Relaxed structures: P63/m Si3N4(11-20) on Fm-3m PbS(110)

2 cells of Si3N4(11-20) on 3 of PbS(110), with [0001] along [001]; the film is strained by +2.4% and −4.2% in the plane and +1.3% along its normal. The learned potential PET-MAD placed the film on the substrate, for up to three pairs of terminations. DFT then relaxed up to 6 Å on each side of the interface, with the rest of the substrate held and the rest of the film rigid, and the same atoms of each slab alone.

The interface (80 N, 33 Pb, 33 S and 60 Si atoms), relaxed in r2SCAN+rVV10:
206
Lattice="0 5.9444 0 -12.6099 0 0 0 0 56" pbc="T T F"
Pb -12.608 0.223 6.559
Pb -8.405 0.223 6.559
Pb -4.202 0.223 6.559
S -8.409 2.885 6.634
S -4.206 2.885 6.634
S -0.003 2.885 6.634
S -10.508 0.034 8.408
S -6.305 0.034 8.408
S -2.101 0.034 8.408
Pb -10.51 3.016 8.477
Pb -6.307 3.016 8.477
Pb -2.104 3.016 8.477
Pb -8.408 0.081 10.779
Pb -4.205 0.081 10.779
Pb -0.002 0.081 10.779
S -12.608 2.87 10.807
S -8.404 2.87 10.807
S -4.201 2.87 10.807
S -10.508 0 12.802
S -6.305 0 12.802
S -2.102 0 12.802
Pb -10.508 2.972 12.802
Pb -6.305 2.972 12.802
Pb -2.102 2.972 12.802
Pb -8.407 0 14.904
Pb -4.203 0 14.904
Pb 0 0 14.904
S -8.407 2.972 14.904
S -4.203 2.972 14.904
S 0 2.972 14.904
S -10.508 0 17.005
S -6.305 0 17.005
S -2.102 0 17.005
Pb -10.508 2.972 17.005
Pb -6.305 2.972 17.005
Pb -2.102 2.972 17.005
Pb -8.407 0 19.107
Pb -4.203 0 19.107
Pb 0 0 19.107
S -8.407 2.972 19.107
S -4.203 2.972 19.107
S 0 2.972 19.107
S -10.508 0 21.209
S -6.305 0 21.209
S -2.102 0 21.209
Pb -10.508 2.972 21.209
Pb -6.305 2.972 21.209
Pb -2.102 2.972 21.209
S -4.205 2.959 23.318
Pb -8.402 5.918 23.296
Pb -0.084 0.043 23.39
Pb -4.146 5.942 23.359
S -8.375 2.949 23.549
S -0.145 3.022 23.481
S -2.103 0.073 25.314
S -6.187 5.795 25.279
Pb -2.137 2.834 25.407
Pb -6.181 3.093 25.352
S -10.65 5.935 25.362
Pb -10.903 3.277 25.769
Pb -8.425 0.549 26.891
S -8.475 3.649 27.527
S -0.326 3.594 27.86
Pb -2.421 5.281 28.338
S -4.446 3.368 28.394
N -8.784 0.589 29.303
N -8.775 3.572 29.269
Pb -0.129 1.568 29.581
Si -8.324 2.052 30.015
Si -8.295 5.08 29.993
N -6.573 2.081 30.249
Si -5.541 3.541 30.17
N -6.539 5.04 30.229
N -2.252 5.052 30.749
N -2.149 2.051 30.795
Si -6.001 0.594 30.869
Si -2.747 0.582 31.427
Si -2.743 3.551 31.395
N -4.509 0.607 31.643
N -8.961 2.115 31.639
N -4.519 3.536 31.583
Si -10.712 2.107 31.724
N -8.861 5.027 31.657
Si -10.341 5.059 32.381
N -11.02 0.597 32.737
N -6.832 0.599 32.732
N -11.026 3.583 32.752
Si -7.856 2.104 32.937
N -6.888 3.544 32.976
Si -7.738 5.021 32.96
N -2.361 3.564 33.144
N -2.381 0.578 33.167
Si -5.158 3.548 33.173
Si -5.07 0.594 33.258
Si -1.955 2.077 33.933
Si -1.95 5.039 33.946
N -4.869 2.079 34.111
N -4.89 5.039 34.106
Si -11.977 0.597 34.186
N -0.244 2.078 34.163
Si -11.98 3.563 34.194
N -0.246 5.053 34.206
N -8.725 5.063 34.424
N -8.655 2.057 34.492
Si -9.19 0.599 35.3
Si -9.174 3.545 35.293
N -10.884 0.594 35.52
N -2.572 2.074 35.544
N -10.874 3.555 35.519
N -2.577 5.041 35.549
Si -4.257 2.072 35.73
Si -4.257 5.044 35.73
N -4.726 0.587 36.524
N -4.726 3.559 36.524
N -8.604 0.581 36.935
N -0.64 0.589 36.9
Si -1.533 2.074 36.895
N -8.604 3.553 36.935
N -0.64 3.561 36.9
Si -1.533 5.046 36.895
Si -11.553 0.587 37.113
Si -11.553 3.559 37.113
Si -8.221 2.067 37.775
Si -8.221 5.04 37.775
Si -5.633 0.583 37.995
N -11.168 2.073 37.955
N -6.524 2.069 37.991
Si -5.633 3.555 37.995
N -11.168 5.045 37.955
N -6.524 5.041 37.991
N -2.444 2.071 38.364
N -2.444 5.043 38.364
Si -2.908 0.585 39.161
Si -2.908 3.557 39.161
N -4.601 0.585 39.367
N -8.868 2.072 39.368
N -4.601 3.557 39.367
N -8.868 5.045 39.368
Si -10.562 2.072 39.577
Si -10.562 5.044 39.577
N -11.031 0.587 40.371
N -11.031 3.559 40.371
N -6.945 0.589 40.747
Si -7.838 2.074 40.742
N -6.945 3.561 40.747
Si -7.838 5.046 40.742
N -2.299 0.581 40.782
N -2.299 3.553 40.782
Si -5.248 0.587 40.96
Si -5.248 3.559 40.96
Si -1.916 2.067 41.622
Si -1.916 5.04 41.622
Si -11.938 0.583 41.842
N -4.863 2.073 41.801
N -0.219 2.069 41.838
Si -11.938 3.555 41.842
N -4.863 5.045 41.801
N -0.219 5.041 41.838
N -8.749 2.071 42.211
N -8.749 5.043 42.211
Si -9.213 0.585 43.008
Si -9.213 3.557 43.008
N -10.906 0.585 43.214
N -2.563 2.072 43.215
N -10.906 3.557 43.214
N -2.563 5.045 43.215
Si -4.261 2.073 43.439
Si -4.261 5.045 43.439
N -4.706 0.587 44.376
N -4.706 3.559 44.376
Si -1.424 2.069 44.519
Si -1.424 5.041 44.519
N -8.61 0.586 44.624
N -0.579 0.583 44.608
N -8.61 3.558 44.624
N -0.579 3.555 44.608
Si -11.459 0.584 44.833
Si -11.459 3.556 44.833
Si -8.58 2.072 45.538
Si -8.58 5.045 45.538
N -10.978 2.07 45.557
N -10.978 5.042 45.557
Si -5.818 0.588 45.845
Si -5.818 3.56 45.845
N -2.464 2.07 45.942
N -2.464 5.042 45.942
N -6.747 2.073 45.961
N -6.747 5.045 45.961
Si -3.267 0.583 46.237
Si -3.267 3.556 46.237
N -4.658 0.589 47.074
N -4.658 3.561 47.074
N -9.008 2.072 47.18
N -9.008 5.044 47.18
Si -10.826 2.071 47.417
Si -10.826 5.043 47.417
N -11.38 0.585 47.873
N -11.38 3.557 47.873
Si -7.527 2.073 47.957
Si -7.527 5.046 47.957
N -6.918 0.587 48.529
N -6.918 3.559 48.529
Si -5.083 0.587 48.921
Si -5.083 3.559 48.921
N -4.679 2.073 49.449
N -4.679 5.045 49.449

The strained slab of P63/m Si3N4(11-20) alone (80 N and 60 Si atoms), relaxed in r2SCAN+rVV10:
140
Lattice="0 5.9444 0 -12.6099 0 0 0 0 33.6" pbc="T T F"
N -8.901 0.573 6.68
N -8.914 3.545 6.735
Si -8.466 2.051 7.218
Si -8.465 5.039 7.217
N -6.684 2.059 7.686
N -6.684 5.029 7.686
Si -6.069 0.572 8.219
N -2.266 2.05 8.255
N -2.266 5.041 8.255
Si -6.167 3.544 8.402
Si -2.831 3.545 8.578
Si -2.799 0.573 8.775
N -4.592 3.545 8.988
N -4.614 0.572 9.063
N -9.003 2.02 9.083
N -9.003 5.068 9.083
Si -10.5 2.053 9.661
Si -10.501 5.036 9.659
N -6.957 3.544 10.116
N -11.223 0.572 10.15
N -11.196 3.545 10.154
N -6.921 0.572 10.253
Si -7.858 2.073 10.344
Si -7.859 5.014 10.344
N -2.502 0.573 10.615
Si -5.16 0.572 10.669
Si -4.578 3.545 10.666
N -2.716 3.545 10.717
Si -2.116 2.04 11.385
Si -2.116 5.051 11.386
N -4.934 2.06 11.56
N -0.389 2.077 11.61
N -4.934 5.029 11.56
N -0.389 5.013 11.61
Si -12.155 0.573 11.656
Si -12.125 3.545 11.669
N -8.764 2.062 11.898
N -8.764 5.024 11.899
Si -9.265 0.571 12.735
Si -9.26 3.543 12.741
N -10.991 0.573 12.942
N -2.67 2.048 13.021
N -10.978 3.545 12.954
N -2.67 5.045 13.021
Si -4.354 2.059 13.184
Si -4.354 5.031 13.184
N -4.823 0.574 13.977
N -4.823 3.546 13.977
Si -1.63 2.061 14.349
Si -1.63 5.033 14.349
N -8.701 0.568 14.389
N -0.737 0.576 14.354
N -8.701 3.54 14.389
N -0.737 3.548 14.354
Si -11.65 0.574 14.567
Si -11.65 3.546 14.567
Si -8.318 2.055 15.229
Si -8.318 5.027 15.229
Si -5.731 0.57 15.449
N -11.265 2.06 15.408
N -6.622 2.056 15.445
Si -5.731 3.542 15.449
N -11.265 5.032 15.408
N -6.622 5.028 15.445
N -2.541 2.058 15.818
N -2.541 5.03 15.818
Si -3.005 0.572 16.615
Si -3.005 3.544 16.615
N -4.698 0.572 16.821
N -8.966 2.059 16.822
N -4.698 3.544 16.821
N -8.966 5.032 16.822
Si -10.659 2.059 17.03
Si -10.659 5.031 17.03
N -11.128 0.574 17.824
N -11.128 3.546 17.824
N -7.042 0.576 18.201
N -2.396 0.568 18.236
Si -7.935 2.061 18.196
N -7.042 3.548 18.201
N -2.396 3.54 18.236
Si -7.935 5.033 18.196
Si -5.345 0.574 18.414
Si -5.345 3.546 18.414
Si -2.013 2.055 19.076
Si -2.013 5.027 19.076
Si -12.035 0.57 19.296
N -4.96 2.06 19.255
N -0.317 2.056 19.291
Si -12.035 3.542 19.296
N -4.96 5.032 19.255
N -0.317 5.028 19.291
N -8.846 2.058 19.665
N -8.846 5.03 19.665
Si -9.31 0.572 20.462
Si -9.31 3.544 20.462
N -11.003 0.572 20.668
N -2.661 2.059 20.669
N -11.003 3.544 20.668
N -2.661 5.032 20.669
Si -4.358 2.06 20.893
Si -4.358 5.032 20.893
N -4.803 0.574 21.829
N -4.803 3.546 21.829
Si -1.521 2.056 21.972
Si -1.521 5.028 21.972
N -8.707 0.573 22.078
N -0.676 0.57 22.062
N -8.707 3.545 22.078
N -0.676 3.542 22.062
Si -11.556 0.571 22.286
Si -11.556 3.543 22.286
N -11.075 2.057 23.011
Si -8.677 2.059 22.991
N -11.075 5.029 23.011
Si -8.677 5.032 22.991
Si -5.915 0.575 23.299
Si -5.915 3.547 23.299
N -6.845 2.06 23.415
N -2.561 2.057 23.396
N -6.845 5.032 23.415
N -2.561 5.029 23.396
Si -3.364 0.57 23.691
Si -3.364 3.543 23.691
N -4.756 0.576 24.528
N -4.756 3.548 24.528
N -9.105 2.059 24.634
N -9.105 5.031 24.634
Si -10.924 2.058 24.871
Si -10.924 5.03 24.871
N -11.478 0.572 25.326
N -11.478 3.544 25.326
Si -7.625 2.06 25.411
Si -7.625 5.033 25.411
N -7.016 0.574 25.982
N -7.016 3.546 25.982
Si -5.181 0.574 26.375
Si -5.181 3.546 26.375
N -4.776 2.06 26.903
N -4.776 5.032 26.903

The interface (80 N, 33 Pb, 33 S and 60 Si atoms), relaxed in r2SCAN+rVV10:
206
Lattice="0 5.9444 0 -12.6099 0 0 0 0 57.6" pbc="T T F"
Pb -12.608 0.223 7.23
Pb -8.405 0.223 7.23
Pb -4.202 0.223 7.23
S -8.409 2.885 7.305
S -4.206 2.885 7.305
S -0.003 2.885 7.305
S -10.508 0.034 9.08
S -6.305 0.034 9.08
S -2.101 0.034 9.08
Pb -10.51 3.016 9.148
Pb -6.307 3.016 9.148
Pb -2.104 3.016 9.148
Pb -8.408 0.081 11.45
Pb -4.205 0.081 11.45
Pb -0.002 0.081 11.45
S -12.608 2.87 11.478
S -8.404 2.87 11.478
S -4.201 2.87 11.478
S -10.508 0 13.473
S -6.305 0 13.473
S -2.102 0 13.473
Pb -10.508 2.972 13.473
Pb -6.305 2.972 13.473
Pb -2.102 2.972 13.473
Pb -8.407 0 15.575
Pb -4.203 0 15.575
Pb 0 0 15.575
S -8.407 2.972 15.575
S -4.203 2.972 15.575
S 0 2.972 15.575
S -10.508 0 17.677
S -6.305 0 17.677
S -2.102 0 17.677
Pb -10.508 2.972 17.677
Pb -6.305 2.972 17.677
Pb -2.102 2.972 17.677
Pb -8.407 0 19.778
Pb -4.203 0 19.778
Pb 0 0 19.778
S -8.407 2.972 19.778
S -4.203 2.972 19.778
S 0 2.972 19.778
S -10.508 0 21.88
S -6.305 0 21.88
S -2.102 0 21.88
Pb -10.508 2.972 21.88
Pb -6.305 2.972 21.88
Pb -2.102 2.972 21.88
Pb -8.258 0.076 23.912
S -8.418 2.889 23.9
Pb -4.139 0.032 23.974
Pb -0.043 0.108 24.011
S -4.1 3.021 23.951
S -12.499 3.155 23.953
S -6.074 0.148 25.893
S -2.124 0.032 25.972
Pb -10.561 3.148 25.961
Pb -2.276 3.112 26.234
Pb -5.85 2.97 26.26
S -11.006 0.517 26.378
Pb -8.342 5.548 27.334
Pb -0.527 0.428 28.099
S -7.975 2.277 28.113
S -4.055 3.009 28.122
S -12.554 3.663 28.233
N -10.369 5.231 29.927
N -10.383 2.346 29.982
Si -11.352 3.781 29.986
Si -8.597 5.218 30.035
Si -8.657 2.381 30.078
Si -10.611 0.81 30.692
N -8.19 3.793 30.92
N -8.638 0.828 31.015
Pb -4.588 5.235 31.099
N -12.209 3.805 31.448
N -12.07 0.821 31.517
Si -0.118 2.321 32.249
Si -0.12 5.28 32.246
N -6.02 0.808 32.305
N -1.799 5.356 32.342
N -1.79 2.248 32.363
N -5.926 3.827 32.39
Si -7.669 0.823 32.6
Si -7.582 3.801 32.576
N -8.19 5.272 33.343
N -8.149 2.326 33.357
Si -5.046 0.866 33.718
N -4.113 5.312 33.653
N -12.023 2.327 33.83
N -4.117 2.313 33.79
Si -4.988 3.791 33.789
N -12.039 5.284 33.833
Si -2.395 5.312 33.947
Si -2.418 2.311 33.951
Si -11.656 0.835 34.657
Si -11.654 3.805 34.666
N -9.95 0.835 34.832
N -2.031 0.833 34.837
Si -9.06 2.325 34.849
N -2.039 3.817 34.817
Si -9.067 5.286 34.846
N -9.954 3.804 34.862
N -5.885 0.834 35.236
N -5.862 3.817 35.271
Si -6.34 2.322 36.038
Si -6.35 5.3 36.038
N -12.313 0.841 36.242
N -8.037 2.325 36.229
N -12.317 3.811 36.246
N -8.045 5.297 36.228
Si -1.4 0.84 36.445
Si -1.4 3.812 36.445
N -1.869 2.327 37.239
N -1.869 5.299 37.239
Si -11.286 0.842 37.61
N -10.393 2.329 37.615
Si -11.286 3.814 37.61
N -10.393 5.301 37.615
N -5.747 2.321 37.65
N -5.747 5.293 37.65
Si -8.696 2.327 37.828
Si -8.696 5.299 37.828
Si -5.364 0.836 38.491
Si -5.364 3.808 38.491
N -8.311 0.841 38.67
N -3.667 0.837 38.706
Si -2.776 2.323 38.71
N -8.311 3.813 38.67
N -3.667 3.809 38.706
Si -2.776 5.295 38.71
N -12.197 0.839 39.079
N -12.197 3.811 39.079
Si -0.051 2.325 39.876
Si -0.051 5.297 39.876
N -6.012 0.84 40.083
N -1.744 2.325 40.082
N -6.012 3.812 40.083
N -1.744 5.297 40.082
Si -7.705 0.84 40.292
Si -7.705 3.812 40.292
N -8.174 2.327 41.086
N -8.174 5.299 41.086
Si -4.981 0.842 41.457
N -12.052 2.321 41.497
N -4.088 2.329 41.462
Si -4.981 3.814 41.457
N -12.052 5.293 41.497
N -4.088 5.301 41.462
Si -2.391 2.327 41.675
Si -2.391 5.299 41.675
Si -11.669 0.836 42.337
Si -11.669 3.808 42.337
N -2.006 0.841 42.517
N -2.006 3.813 42.517
N -9.972 0.837 42.553
Si -9.081 2.323 42.557
N -9.972 3.809 42.553
Si -9.081 5.295 42.557
N -5.892 0.839 42.926
N -5.892 3.811 42.926
Si -6.356 2.325 43.723
Si -6.356 5.297 43.723
N -12.316 0.84 43.93
N -8.049 2.325 43.929
N -12.316 3.812 43.93
N -8.049 5.297 43.929
Si -1.411 0.842 44.14
Si -1.411 3.814 44.14
N -1.857 2.328 44.906
N -1.857 5.3 44.906
Si -11.269 0.839 45.281
N -10.391 2.325 45.28
N -5.75 2.326 45.329
Si -11.269 3.811 45.281
N -10.391 5.298 45.28
N -5.75 5.298 45.329
Si -8.694 2.325 45.528
Si -8.694 5.297 45.528
Si -5.341 0.84 46.198
Si -5.341 3.812 46.198
N -3.645 0.841 46.316
N -3.645 3.814 46.316
N -8.375 0.838 46.381
Si -2.776 2.327 46.419
N -8.375 3.81 46.381
Si -2.776 5.3 46.419
N -12.144 0.842 46.786
N -12.144 3.814 46.786
Si -0.179 2.329 47.467
Si -0.179 5.301 47.467
N -5.956 0.845 47.77
N -1.781 2.327 47.781
N -5.956 3.817 47.77
N -1.781 5.299 47.781
Si -7.602 0.84 47.951
Si -7.602 3.812 47.951
N -8.177 2.325 48.765
N -8.177 5.298 48.765
N -11.878 2.329 49.085
N -11.878 5.302 49.085
Si -11.227 0.843 49.524
Si -11.227 3.815 49.524
N -9.845 0.842 50.445
Si -8.783 2.328 50.364
N -9.845 3.814 50.445
Si -8.783 5.3 50.364

The strained slab of P63/m Si3N4(11-20) alone (80 N and 60 Si atoms), relaxed in r2SCAN+rVV10:
140
Lattice="0 5.9444 0 -12.6099 0 0 0 0 34.56" pbc="T T F"
N -10.072 2.387 6.925
N -10.076 5.36 6.938
Si -8.259 2.388 7.091
Si -8.258 5.36 7.066
Si -10.364 0.904 7.734
Si -10.363 3.871 7.734
N -8.479 0.91 8.234
N -8.479 3.865 8.234
N -11.748 0.905 8.703
N -11.747 3.87 8.703
Si -12.445 2.388 9.431
Si -12.404 5.36 9.441
N -1.512 2.388 9.531
N -1.467 5.358 9.557
N -6.039 0.197 9.706
N -6.039 4.578 9.707
Si -7.68 0.811 9.815
Si -7.681 3.964 9.815
N -8.377 5.36 10.547
N -7.888 2.387 10.575
N -4.074 2.386 10.712
Si -4.845 0.821 10.899
Si -4.845 3.951 10.899
N -3.876 5.358 10.913
N -11.818 2.388 11.045
Si -2.279 2.386 11.057
N -11.783 5.36 11.066
Si -2.181 5.358 11.109
Si -11.484 0.917 11.885
Si -11.484 3.859 11.885
N -1.894 0.925 12.006
N -1.894 3.848 12.006
Si -8.87 2.388 12.11
Si -8.987 5.36 12.14
N -9.791 0.943 12.151
N -9.791 3.833 12.151
N -5.671 0.897 12.436
N -5.671 3.872 12.436
Si -6.137 2.385 13.222
Si -6.165 5.357 13.229
N -7.832 2.387 13.448
N -7.866 5.359 13.432
N -12.165 0.899 13.452
N -12.165 3.877 13.452
Si -1.244 0.901 13.643
Si -1.244 3.873 13.643
N -1.713 2.388 14.437
N -1.713 5.36 14.437
Si -11.13 0.903 14.808
N -10.237 2.39 14.813
N -5.59 2.382 14.848
Si -11.13 3.875 14.808
N -10.237 5.362 14.813
N -5.59 5.354 14.848
Si -8.54 2.388 15.026
Si -8.54 5.36 15.026
Si -5.208 0.896 15.688
Si -5.208 3.869 15.688
N -8.155 0.902 15.867
N -3.511 0.898 15.904
Si -2.62 2.384 15.908
N -8.155 3.874 15.867
N -3.511 3.87 15.904
Si -2.62 5.356 15.908
N -12.04 0.9 16.277
N -12.04 3.872 16.277
Si -12.504 2.386 17.074
Si -12.504 5.358 17.074
N -5.855 0.901 17.281
N -1.588 2.386 17.28
N -5.855 3.873 17.281
N -1.588 5.358 17.28
Si -7.549 0.901 17.49
Si -7.549 3.873 17.49
N -8.018 2.388 18.283
N -8.018 5.36 18.283
Si -4.825 0.903 18.655
N -11.895 2.382 18.695
N -3.932 2.39 18.66
Si -4.825 3.875 18.655
N -11.895 5.354 18.695
N -3.932 5.362 18.66
Si -2.235 2.388 18.873
Si -2.235 5.36 18.873
Si -11.513 0.896 19.535
Si -11.513 3.869 19.535
N -1.85 0.902 19.714
N -1.85 3.874 19.714
N -9.816 0.898 19.751
Si -8.925 2.384 19.755
N -9.816 3.87 19.751
Si -8.925 5.356 19.755
N -5.736 0.9 20.124
N -5.736 3.872 20.124
Si -6.2 2.386 20.921
Si -6.2 5.358 20.921
N -12.16 0.901 21.128
N -7.893 2.386 21.127
N -12.16 3.873 21.128
N -7.893 5.358 21.127
Si -1.255 0.903 21.338
Si -1.255 3.875 21.338
N -1.701 2.389 22.104
N -1.701 5.361 22.104
Si -11.112 0.9 22.479
N -10.235 2.387 22.478
N -5.594 2.387 22.527
Si -11.112 3.872 22.479
N -10.235 5.359 22.478
N -5.594 5.359 22.527
Si -8.537 2.386 22.726
Si -8.537 5.358 22.726
Si -5.185 0.901 23.396
Si -5.185 3.873 23.396
N -3.489 0.902 23.514
N -3.489 3.874 23.514
N -8.219 0.899 23.579
Si -2.62 2.388 23.617
N -8.219 3.871 23.579
Si -2.62 5.361 23.617
N -11.988 0.903 23.984
N -11.988 3.875 23.984
Si -0.023 2.39 24.665
Si -0.023 5.362 24.665
N -5.8 0.906 24.968
N -1.625 2.388 24.979
N -5.8 3.878 24.968
N -1.625 5.36 24.979
Si -7.446 0.901 25.149
Si -7.446 3.873 25.149
N -8.021 2.386 25.963
N -8.021 5.359 25.963
N -11.722 2.39 26.283
N -11.722 5.363 26.283
Si -11.071 0.904 26.722
Si -11.071 3.876 26.722
N -9.688 0.903 27.643
Si -8.627 2.389 27.562
N -9.688 3.875 27.643
Si -8.627 5.361 27.562
